Relaxed structures: Pd(001) on ScPO4(100) (zircon structure)

The metal film is strained to fit the substrate, and the learned potential PET-MAD placed it. DFT then relaxed the substrate's upper half and the film's two nearest planes, with the rest of the film rigid.

The substrate's slab alone (48 O, 12 P and 12 Sc atoms), relaxed in r2SCAN+rVV10:
72
Lattice="5.7897 0 0 0 13.1301 0 0 0 27.8832" pbc="T T F"
O 3.948 0.001 5.501
O 3.288 3.282 5.5
O 3.948 6.566 5.501
O 3.288 9.847 5.5
P 2.901 0 6.591
O 1.878 1.169 6.576
O 5.36 2.115 6.573
P 4.336 3.283 6.59
O 5.359 4.452 6.573
O 1.876 5.397 6.571
P 2.901 6.565 6.591
O 1.878 7.734 6.576
O 5.36 8.68 6.573
P 4.336 9.848 6.59
O 5.359 11.017 6.573
O 1.876 11.962 6.571
Sc 5.697 0 6.744
Sc 1.54 3.284 6.745
Sc 5.697 6.565 6.744
Sc 1.54 9.849 6.745
O 3.431 3.284 7.872
O 3.805 6.563 7.872
O 3.431 9.849 7.872
O 3.805 13.128 7.872
O 0.467 -0.001 8.785
O 0.98 3.283 8.785
O 0.467 6.564 8.785
O 0.98 9.848 8.785
P 1.447 0 9.972
Sc 4.342 0 9.972
O 2.422 1.187 9.972
O 4.815 2.095 9.972
P 0 3.283 9.972
Sc 2.895 3.283 9.972
O 4.815 4.47 9.972
O 2.422 5.378 9.972
P 1.447 6.565 9.972
Sc 4.342 6.565 9.972
O 2.422 7.752 9.972
O 4.815 8.66 9.972
P 0 9.847 9.972
Sc 2.895 9.847 9.972
O 4.815 11.035 9.972
O 2.422 11.943 9.972
O 0.466 0 11.158
O 0.981 3.283 11.157
O 0.466 6.565 11.158
O 0.981 9.848 11.157
O 3.432 3.284 12.069
O 3.805 6.562 12.068
O 3.432 9.849 12.069
O 3.805 13.127 12.068
Sc 5.698 -0.001 13.2
Sc 1.543 3.283 13.199
Sc 5.698 6.564 13.2
Sc 1.543 9.848 13.199
P 2.901 -0.001 13.35
O 1.88 1.169 13.364
O 5.36 2.113 13.367
P 4.337 3.282 13.351
O 5.36 4.45 13.369
O 1.876 5.397 13.369
P 2.901 6.564 13.35
O 1.88 7.734 13.364
O 5.36 8.678 13.367
P 4.337 9.847 13.351
O 5.36 11.015 13.369
O 1.876 11.962 13.369
O 3.949 -0.001 14.44
O 3.29 3.28 14.441
O 3.949 6.564 14.44
O 3.29 9.845 14.441

The strained film alone (40 Pd atoms), relaxed in r2SCAN+rVV10:
40
Lattice="5.7897 0 0 0 13.1301 0 0 0 27.8832" pbc="T T F"
Pd 0.38 1.347 16.719
Pd 3.274 1.347 16.719
Pd 0.38 3.973 16.719
Pd 3.274 3.973 16.719
Pd 0.38 6.599 16.719
Pd 3.274 6.599 16.719
Pd 0.38 9.225 16.719
Pd 3.274 9.225 16.719
Pd 0.38 11.851 16.719
Pd 3.274 11.851 16.719
Pd 1.828 0.035 18.629
Pd 4.722 0.035 18.629
Pd 1.828 2.661 18.629
Pd 4.722 2.661 18.629
Pd 1.828 5.287 18.629
Pd 4.722 5.287 18.629
Pd 1.828 7.913 18.629
Pd 4.722 7.913 18.629
Pd 1.828 10.539 18.629
Pd 4.722 10.539 18.629
Pd 0.381 1.349 20.548
Pd 3.276 1.349 20.548
Pd 0.381 3.975 20.548
Pd 3.276 3.975 20.548
Pd 0.381 6.601 20.548
Pd 3.276 6.601 20.548
Pd 0.381 9.227 20.548
Pd 3.276 9.227 20.548
Pd 0.381 11.853 20.548
Pd 3.276 11.853 20.548
Pd 1.829 0.036 22.494
Pd 4.723 0.036 22.494
Pd 1.829 2.662 22.494
Pd 4.723 2.662 22.494
Pd 1.829 5.288 22.494
Pd 4.723 5.288 22.494
Pd 1.829 7.914 22.494
Pd 4.723 7.914 22.494
Pd 1.829 10.54 22.494
Pd 4.723 10.54 22.494
